Zr8Pd (I4/mmm)

This crystal was derived from Nb8Pd (I4/mmm; itself a constructed crystal) by replacing Nb by Zr.

We optimised the atoms and lattice with plane-wave r2SCAN in our DFT code, keeping the symmetry. We then ran LDA (VASP) on the result. For comparison we relaxed it with PBEsol (our DFT code) and the machine-learned potential MACE-MPA-0.

Computing times, on virtual CPUs of a shared AMD EPYC server
Method | k-points | One run
r2SCAN (our DFT code) | 10×10×10 | 2 min on 1 CPU
PBEsol (our DFT code) | 10×10×10 | 72 s on 1 CPU
LDA (VASP) | 10×10×10 | not given
r2SCAN+SOC (our DFT code) | 10×10×10 | 1.7 min on 4 CPUs
MACE-MPA-0 | n/a | under 1 s on 1 CPU
One run is the wall time to compute the 9-atom cell from scratch, at fixed geometry with those k-points, plus any analysis of its bands, orbitals and charges, which differs between methods.

A machine-learned potential finds that this structure, once disturbed, distorts and gains at least 8 meV per atom. The density of states is a broadened average over interpolated bands, and can be 20% or more from the value at the Fermi level itself.

{"space_group": "I4/mmm (No. 139)", "abc_angstrom": [10.898, 10.898, 3.306], "angles": [90, 90, 90], "sites": [["Zr", "8h", 0.3403, 0.3403, 0], ["Zr", "8i", 0, 0.3322, 0], ["Pd", "2a", 0, 0, 0]]}

At 0 K, r2SCAN finds it unstable, with imaginary vibration at the zone centre (down to 45i cm⁻¹), though PBEsol finds no imaginary vibration at the zone centre.

Property | Method and value
Formation energy (eV/atom) | r2SCAN gives −0.073, PBEsol gives −0.110, MACE-MPA-0 gives −0.103
Volume per atom (Å³) | r2SCAN gives 21.81, PBEsol gives 20.94, MACE-MPA-0 gives 22.07
Bulk modulus (GPa) | PBEsol gives 105
Density of states at E_F (states/eV per atom) | r2SCAN gives 1.38, PBEsol gives 1.39, LDA gives 1.50
Shear modulus (GPa) | PBEsol gives 24
Debye temperature from elasticity (K) | PBEsol gives 222
Highest phonon at Γ (cm⁻¹) | r2SCAN gives 188, MACE-MPA-0 gives 153

It has no band gap in r2SCAN, and the states at the Fermi level are mainly Zr d.